Relaxed point defects in In7Te10 (R32)

Each is one defect in a periodic cell, named by the atoms that it adds and removes. Nearby atoms may have rearranged, and its site needn't be the most stable one. Unless it was free, the lattice is the bulk crystal's, which may come from another functional.

Cd in place of one In atom (CdIn27Te40, charge +1), relaxed in HSE06:
68
Lattice="-7.4991 -12.9888 0 -14.9981 0 0 0 -8.6592 -12.6777" pbc="T T T"
Te -7.365 -12.874 -12.62
Te -11.914 -19.883 -11.567
In -14.736 -19.813 -11.523
Te -18.735 -18.622 -11.478
In -17.261 -16.215 -11.494
Te -10.302 -15.353 -11.507
Te -14.378 -13.292 -11.439
In -15.202 -8.552 -11.394
In -13.074 -15.801 -11.22
In -12.048 -11.715 -11.194
In -6.247 -17.326 -11.113
In -4.333 -9.732 -11.149
Te -12.601 -9.129 -10.346
Te -8.247 -19.064 -10.156
Te -16.81 -10.53 -10.201
Te -6.224 -15.131 -9.496
Te -10.168 -12.955 -9.504
Te -6.24 -10.847 -9.545
Te -8.263 -6.948 -8.887
Te -16.78 -15.454 -8.8
Te -12.569 -16.897 -8.704
In -19.309 -16.241 -7.891
In -6.232 -8.65 -7.928
Cd -12.042 -14.31 -7.805
In -13.066 -10.218 -7.764
In -15.136 -17.463 -7.681
Te -14.387 -12.669 -7.623
Te -10.271 -10.594 -7.554
In -17.241 -9.758 -7.501
Te -3.725 -7.354 -7.536
In -14.726 -6.154 -7.513
Te -11.9 -6.092 -7.494
Te -7.385 -13.079 -6.421
Te -17.969 -12.091 -6.287
Te -14.881 -8.695 -6.273
Te -1.421 -4.388 -6.301
In -9.77 -12.151 -5.261
Te -6.762 -9.059 -5.163
Te -19.41 -15.639 -5.111
In -7.235 -15.579 -5.135
In -5.389 -11.526 -5.149
Te -11.346 -14.411 -5.044
In -13.825 -13.03 -4.869
In -7.594 -4.444 -4.889
In -4.375 -7.533 -4.775
In -11.849 -5.456 -4.716
Te -15.758 -14.858 -3.882
Te -4.987 -4.94 -3.905
Te -9.372 -6.323 -3.644
Te -13.783 -10.798 -3.283
Te -17.469 -8.659 -3.176
Te -13.729 -6.548 -3.058
Te -9.394 -10.966 -2.733
Te -20.017 -12.365 -2.467
Te -0.77 -2.47 -2.508
In -11.86 -11.87 -1.666
In -19.364 -9.785 -1.573
In -7.629 -12.863 -1.509
In -13.831 -4.28 -1.54
In -7.216 -1.728 -1.263
Te -6.738 -8.238 -1.204
In -5.374 -5.764 -1.224
Te -11.326 -2.891 -1.234
Te -4.391 -1.685 -1.244
In -9.723 -5.187 -1.11
Te -16.409 -12.925 -0.084
Te -14.909 -8.596 -0.071
Te -17.966 -5.216 -0.044

Cd in place of one In atom (CdIn27Te40, atomic moments summing to 0.6 μB), relaxed in HSE06:
68
Lattice="-7.4991 -12.9888 0 -14.9981 0 0 0 -8.6592 -12.6777" pbc="T T T"
Te -7.462 -12.952 -12.618
Te -10.375 -16.188 -12.268
Te -11.95 -19.923 -11.508
In -14.773 -19.82 -11.496
Te -18.759 -18.609 -11.451
In -17.276 -16.204 -11.481
In -12.953 -15.864 -11.378
Te -14.255 -13.344 -11.426
In -15.132 -8.626 -11.332
In -6.29 -17.326 -11.115
In -11.893 -11.786 -11.108
In -4.358 -9.763 -11.119
Te -12.555 -9.188 -10.278
Te -8.267 -19.105 -10.183
Te -16.827 -10.563 -10.176
Te -6.256 -15.129 -9.497
Te -6.281 -10.85 -9.512
Te -9.995 -12.7 -9.333
Te -12.467 -16.769 -8.774
Te -16.792 -15.411 -8.802
Te -8.241 -6.865 -8.834
In -19.321 -16.222 -7.902
Cd -11.878 -14.172 -7.859
In -6.259 -8.642 -7.908
In -15.008 -17.343 -7.732
In -13.042 -10.182 -7.661
Te -14.333 -12.647 -7.591
In -17.264 -9.762 -7.488
Te -3.743 -7.355 -7.536
In -14.762 -6.134 -7.532
Te -11.938 -6.065 -7.519
Te -10.318 -10.114 -7.064
Te -7.461 -13.023 -6.369
Te -17.979 -12.097 -6.267
Te -14.94 -8.661 -6.265
Te -1.448 -4.353 -6.329
Te -19.448 -15.615 -5.121
In -7.272 -15.55 -5.135
In -9.812 -12.052 -5.135
In -5.4 -11.54 -5.123
Te -6.755 -9.059 -5.132
Te -11.324 -14.371 -5.035
In -7.555 -4.363 -4.945
In -13.805 -13.022 -4.84
In -4.372 -7.526 -4.766
In -11.848 -5.439 -4.741
Te -15.757 -14.826 -3.859
Te -4.98 -4.931 -3.888
Te -9.327 -6.271 -3.796
Te -13.737 -10.786 -3.256
Te -17.465 -8.657 -3.166
Te -13.756 -6.519 -3.109
Te -9.352 -10.988 -2.566
Te -0.76 -2.5 -2.485
Te -19.996 -12.375 -2.44
In -11.857 -11.881 -1.605
In -19.355 -9.783 -1.553
In -13.797 -4.289 -1.525
In -7.591 -12.929 -1.442
Te -6.733 -8.242 -1.217
In -5.393 -5.748 -1.204
In -9.78 -5.375 -1.157
Te -11.274 -2.983 -1.198
In -7.261 -1.783 -1.214
Te -4.431 -1.709 -1.217
Te -16.436 -12.944 -0.053
Te -14.973 -8.623 -0.062
Te -17.974 -5.205 -0.038

Cd in place of one In atom (CdIn27Te40, charge -1), relaxed in HSE06:
68
Lattice="-7.4991 -12.9888 0 -14.9981 0 0 0 -8.6592 -12.6777" pbc="T T T"
Te -7.485 -12.986 -12.633
Te -11.974 -19.94 -11.476
In -14.796 -19.837 -11.497
Te -18.775 -18.606 -11.451
In -17.279 -16.202 -11.474
Te -14.239 -13.381 -11.46
In -12.9 -15.881 -11.399
In -15.016 -8.687 -11.281
In -6.309 -17.327 -11.124
In -11.819 -11.88 -11.088
In -4.358 -9.781 -11.108
Te -8.254 -19.148 -10.213
Te -16.817 -10.581 -10.187
Te -12.456 -9.26 -10.231
Te -6.287 -15.13 -9.503
Te -9.919 -12.97 -9.526
Te -6.294 -10.861 -9.51
Te -12.446 -16.751 -8.784
Te -16.791 -15.401 -8.798
Te -8.27 -6.858 -8.833
In -19.333 -16.203 -7.915
Cd -11.82 -14.118 -7.891
In -6.303 -8.65 -7.909
In -14.98 -17.338 -7.762
Te -14.261 -12.567 -7.567
In -12.892 -10.134 -7.559
Te -3.771 -7.37 -7.555
Te -11.965 -6.043 -7.551
In -17.262 -9.765 -7.51
In -14.794 -6.128 -7.541
Te -8.973 -17.314 -6.355
Te -7.518 -12.961 -6.39
Te -17.997 -12.095 -6.282
Te -10.516 -9.521 -6.332
Te -14.973 -8.65 -6.297
In -7.311 -15.497 -5.17
Te -19.482 -15.604 -5.141
In -9.839 -11.893 -5.139
In -5.421 -11.551 -5.136
Te -6.75 -9.049 -5.122
Te -11.275 -14.279 -5.047
In -7.533 -4.336 -4.975
In -13.777 -12.993 -4.82
In -4.362 -7.526 -4.78
In -11.852 -5.446 -4.769
Te -15.739 -14.808 -3.88
Te -4.958 -4.921 -3.906
Te -9.312 -6.232 -3.844
Te -13.78 -10.815 -3.156
Te -17.459 -8.649 -3.165
Te -13.783 -6.53 -3.172
Te -19.969 -12.386 -2.455
Te -9.29 -11.056 -2.462
Te -0.749 -2.517 -2.495
In -11.828 -11.884 -1.579
In -19.35 -9.79 -1.559
In -13.795 -4.325 -1.554
In -7.532 -12.998 -1.389
Te -6.728 -8.248 -1.232
In -5.399 -5.744 -1.227
In -9.803 -5.418 -1.165
Te -11.283 -3.019 -1.218
In -7.285 -1.802 -1.219
Te -4.456 -1.725 -1.204
Te -16.459 -12.992 -0.012
Te -14.989 -8.635 -0.04
Te -10.537 -7.779 -0.007
Te -2.999 -5.202 -0.022
